Relaxed structures: R-3m KSmS2(10-14) on Pm-3m Sr3BiN(110)

3 cells of KSmS2(10-14) on 3 of Sr3BiN(110), with [20-2-1] along [1-11]; the film is strained by +3.7% and +3.4% in the plane and −1.2% along its normal. The learned potential PET-MAD placed the film on the substrate, for up to three pairs of terminations. DFT then relaxed up to 6 Å on each side of the interface, with the rest of the substrate held and the rest of the film rigid, and the same atoms of each slab alone.

The interface (18 Bi, 21 K, 18 N, 42 S, 21 Sm and 54 Sr atoms), relaxed in r2SCAN+rVV10:
174
Lattice="5.2091 7.3668 0 -10.4183 7.3668 0 0 0 56" pbc="T T F"
Sr -2.604 2.093 7.452
Sr -7.814 9.46 7.452
Sr -2.605 9.46 7.452
Sr -5.206 7.148 8.776
Sr 0.003 7.148 8.776
N -7.817 7.582 8.845
N -2.608 7.582 8.845
N 2.601 7.582 8.845
Sr -5.206 14.515 8.776
Bi 0.001 3.574 8.984
Bi -5.208 10.941 8.984
Bi 0.001 10.941 8.984
Sr -2.602 5.397 10.512
Sr 2.607 5.397 10.512
Sr -2.602 12.764 10.512
Sr -7.813 9.079 10.861
Sr -2.604 9.079 10.861
Sr 2.605 9.079 10.861
Bi 0 0 12.539
Sr -5.209 3.683 12.539
N -2.605 3.683 12.539
Sr 0 3.683 12.539
N 2.605 3.683 12.539
Bi -5.209 7.367 12.539
Bi 0 7.367 12.539
Sr -5.209 11.05 12.539
N -2.605 11.05 12.539
Sr -2.605 1.842 14.38
Sr -7.814 5.525 14.38
Sr -2.605 5.525 14.38
Sr 2.605 5.525 14.38
Sr -7.814 9.209 14.38
Sr -2.605 9.209 14.38
Sr 0 0 16.222
Bi -5.209 3.683 16.222
Bi 0 3.683 16.222
N -7.814 7.367 16.222
Sr -5.209 7.367 16.222
N -2.605 7.367 16.222
Sr 0 7.367 16.222
N 2.605 7.367 16.222
Bi -5.209 11.05 16.222
Sr -2.605 1.842 18.064
Sr -7.814 5.525 18.064
Sr -2.605 5.525 18.064
Sr 2.605 5.525 18.064
Sr -7.814 9.209 18.064
Sr -2.605 9.209 18.064
Bi 0 0 19.905
Sr -5.209 3.683 19.905
N -2.605 3.683 19.905
Sr 0 3.683 19.905
N 2.605 3.683 19.905
Bi -5.209 7.367 19.905
Bi 0 7.367 19.905
Sr -5.209 11.05 19.905
N -2.605 11.05 19.905
Sr -2.605 1.842 21.747
Sr -7.814 5.525 21.747
Sr -2.605 5.525 21.747
Sr 2.605 5.525 21.747
Sr -7.814 9.209 21.747
Sr -2.605 9.209 21.747
Sr -0.032 7.458 23.536
Bi 0.039 3.586 23.57
N 2.586 7.315 23.582
Sr -5.188 7.361 23.637
N -2.599 7.378 23.571
Sr 5.198 7.371 23.578
Bi -5.273 10.979 23.588
Bi -0.001 11.03 23.575
N -7.836 7.364 23.677
Sr -2.448 5.349 25.233
Sr 2.523 5.507 25.18
Sr -2.71 12.645 25.283
Sr -7.851 9.008 25.562
Sr -2.577 9.123 25.62
Sr 2.547 9.151 25.563
Bi 0.021 7.359 27.034
Bi -5.155 7.387 27.15
Bi -5.398 14.387 27.07
N -2.597 3.873 27.209
N -2.592 11.285 27.418
Sr 0.069 10.969 27.551
Sr -0.32 3.001 27.91
Sr -5.021 10.717 27.96
N 2.295 3.37 28.506
Sr -2.606 5.957 28.499
Sr -7.805 6.123 28.504
Sr 2.338 5.77 28.644
Sm -8.159 10.066 30.587
S -4.144 4.73 30.803
S -0.655 2.376 30.851
K 1.247 8.76 30.882
K -2.139 10.851 30.96
S -7.581 7.21 31.107
S -5.267 10.339 31.075
Sm -4.861 7.488 31.151
S -1.969 7.668 31.209
K -5.475 13.908 31.16
S 1.468 5.507 31.314
Sm -1.302 4.937 31.485
S -4.707 7.611 33.876
S -8.128 10.105 33.867
K -0.919 1.768 34.003
K -4.545 4.23 33.995
Sm -1.849 7.984 34.033
Sm -5.381 10.403 33.97
S -1.233 5.104 34.065
Sm 1.706 5.439 34.066
K -7.922 6.75 34.075
S 0.975 8.291 34.147
S -2.479 10.719 34.141
S -5.925 13.209 34.161
S 1.69 5.522 36.822
S -1.782 7.978 36.822
S -5.255 10.433 36.822
K -1.581 4.678 36.972
K -5.054 7.133 36.972
Sm 1.022 8.363 36.972
K -8.527 9.589 36.972
Sm -2.45 10.818 36.972
Sm -5.923 13.274 36.972
S -1.379 1.379 37.121
S -4.852 3.834 37.121
S -8.325 6.29 37.121
S 1.119 8.398 39.772
S -2.353 10.854 39.772
S -5.826 13.309 39.772
Sm -1.285 1.416 39.922
Sm -4.758 3.872 39.922
K 1.321 5.098 39.922
Sm -8.23 6.327 39.922
K -2.152 7.553 39.922
K -5.625 10.009 39.922
S -1.95 4.255 40.071
S -5.423 6.71 40.071
S -8.896 9.166 40.071
S -1.188 1.452 42.721
S -4.661 3.907 42.721
S -8.133 6.363 42.721
Sm -1.856 4.292 42.872
Sm -5.329 6.748 42.872
K 0.75 7.974 42.871
Sm -8.801 9.203 42.872
K -2.723 10.43 42.871
K -6.196 12.885 42.871
S 0.951 4.675 43.021
S -2.521 7.131 43.021
S -5.994 9.586 43.021
S -1.831 4.361 45.607
S -5.304 6.816 45.607
S -8.777 9.272 45.607
Sm 0.972 4.653 45.769
Sm -2.5 7.108 45.769
S 0.333 7.434 45.831
K 3.62 8.378 45.775
Sm -5.973 9.564 45.769
S -3.14 9.89 45.831
K 0.148 10.834 45.775
S -6.613 12.345 45.831
K -3.325 13.289 45.775
Sm 0.439 7.589 48.44
Sm -3.034 10.044 48.44
Sm -6.506 12.5 48.44
S 1.075 4.79 48.488
S -2.398 7.245 48.488
S -5.871 9.701 48.488
K -2.205 3.838 48.77
K -5.677 6.294 48.77
S 3.166 7.757 48.791
K -9.15 8.75 48.77
S -0.306 10.213 48.791
S -3.779 12.668 48.791

The strained slab of R-3m KSmS2(10-14) alone (21 K, 42 S and 21 Sm atoms), relaxed in r2SCAN+rVV10:
84
Lattice="5.2091 7.3668 0 -10.4183 7.3668 0 0 0 32" pbc="T T F"
K 1.186 8.616 7.044
K -2.285 11.073 7.045
K -5.755 13.531 7.045
S -0.76 2.18 7.057
S -4.233 4.636 7.057
S -7.705 7.091 7.057
S 1.396 5.228 7.304
S -2.077 7.683 7.304
S -5.549 10.139 7.304
Sm -1.473 4.855 7.368
Sm -4.945 7.311 7.368
Sm -8.418 9.768 7.367
S -1.361 5.013 10.032
S -4.833 7.469 10.032
S -8.306 9.924 10.032
K -1.147 1.644 10.11
K -4.619 4.1 10.11
Sm 1.506 5.384 10.081
K -8.092 6.556 10.111
Sm -1.967 7.839 10.081
Sm -5.44 10.295 10.08
S 0.859 8.156 10.231
S -2.614 10.612 10.231
S -6.086 13.068 10.231
S 1.536 5.369 12.901
S -1.936 7.825 12.901
S -5.409 10.28 12.901
K -1.735 4.524 13.051
K -5.208 6.98 13.051
Sm 0.868 8.21 13.052
K -8.681 9.436 13.051
Sm -2.604 10.665 13.052
Sm -6.077 13.121 13.052
S -1.534 1.226 13.201
S -5.006 3.681 13.201
S -8.479 6.137 13.201
S 0.965 8.245 15.851
S -2.507 10.701 15.851
S -5.98 13.156 15.851
Sm -1.439 1.263 16.001
Sm -4.912 3.719 16.001
K 1.167 4.945 16.001
Sm -8.384 6.174 16.001
K -2.306 7.4 16.001
K -5.779 9.856 16.001
S -2.105 4.102 16.151
S -5.577 6.557 16.151
S -9.05 9.013 16.151
S -1.342 1.298 18.801
S -4.815 3.754 18.801
S -8.287 6.21 18.801
Sm -2.01 4.139 18.951
Sm -5.483 6.595 18.951
K 0.596 7.821 18.951
Sm -8.955 9.05 18.951
K -2.877 10.276 18.951
K -6.35 12.732 18.951
S 0.797 4.522 19.1
S -2.675 6.978 19.1
S -6.148 9.433 19.1
S -1.986 4.208 21.686
S -5.458 6.663 21.686
S -8.931 9.119 21.686
Sm 0.818 4.5 21.848
Sm -2.654 6.955 21.848
Sm -6.127 9.411 21.848
S 0.179 7.281 21.91
K 3.466 8.225 21.854
S -3.294 9.736 21.91
K -0.006 10.681 21.854
S -6.767 12.192 21.91
K -3.479 13.136 21.854
Sm 0.285 7.436 24.52
Sm -3.188 9.891 24.52
Sm -6.66 12.347 24.52
S 0.921 4.636 24.568
S -2.552 7.092 24.568
S -6.025 9.548 24.568
K -2.359 3.685 24.85
K -5.831 6.141 24.85
K -9.304 8.597 24.85
S 3.012 7.604 24.87
S -0.46 10.06 24.87
S -3.933 12.515 24.87
